Relaxed surfaces of In2N2Mg3S6Zn3 (Pca21)

Miller indices refer to the conventional cell with roughly a = 6.5 Å, b = 31.1 Å, c = 6.1 Å. A slab's termination, or an adsorbate's site, needn't be the most stable one. Unless it was free, the lattice is the bulk crystal's, which may come from another functional.

A (010) slab (8 In, 12 Mg, 8 N, 24 S and 12 Zn atoms), relaxed in r2SCAN:
64
Lattice="6.1226 0 0 0 6.5283 0 0 0 43.6208" pbc="T T F"
S 2.125 0.422 7.055
S 5.187 2.842 7.055
Zn 0.041 0.927 7.666
Zn 3.103 2.337 7.666
Mg 5.848 3.813 9.163
Mg 2.787 5.98 9.163
S 2.156 3.647 9.312
S 5.217 6.145 9.312
S 2.096 0.496 11.266
Zn 5.91 0.587 11.337
Zn 2.848 2.677 11.337
S 5.157 2.768 11.266
S 2.164 3.688 13.329
Mg 5.87 3.776 13.341
Mg 2.808 6.017 13.341
S 5.225 6.104 13.329
Zn 5.903 0.545 15.337
Zn 2.842 2.72 15.337
S 2.09 0.541 15.396
S 5.151 2.723 15.396
S 2.165 3.766 17.335
S 5.226 6.026 17.335
Mg 5.825 3.632 17.549
Mg 2.763 6.161 17.549
N 2.229 0.585 19.279
N 5.291 2.679 19.279
In 0.048 0.691 19.379
In 3.109 2.574 19.379
In 6.116 3.857 20.922
In 3.055 5.935 20.922
N 2.269 3.836 20.967
N 5.33 5.957 20.967
N 2.269 0.571 22.654
In 6.116 0.593 22.699
In 3.055 2.671 22.699
N 5.33 2.693 22.654
In 0.048 3.955 24.242
In 3.109 5.838 24.242
N 2.229 3.85 24.342
N 5.291 5.943 24.342
Mg 5.825 0.368 26.072
Mg 2.763 2.897 26.072
S 2.165 0.502 26.286
S 5.226 2.762 26.286
S 2.09 3.805 28.225
S 5.151 5.988 28.225
Zn 5.903 3.809 28.284
Zn 2.842 5.984 28.284
S 2.164 0.424 30.292
Mg 5.87 0.512 30.28
Mg 2.808 2.752 30.28
S 5.225 2.84 30.292
Zn 5.91 3.851 32.284
Zn 2.848 5.941 32.284
S 2.096 3.76 32.355
S 5.157 6.032 32.355
S 2.156 0.383 34.308
S 5.217 2.881 34.308
Mg 5.848 0.549 34.457
Mg 2.787 2.715 34.457
Zn 0.041 4.191 35.955
Zn 3.103 5.602 35.955
S 2.125 3.686 36.565
S 5.187 6.106 36.565
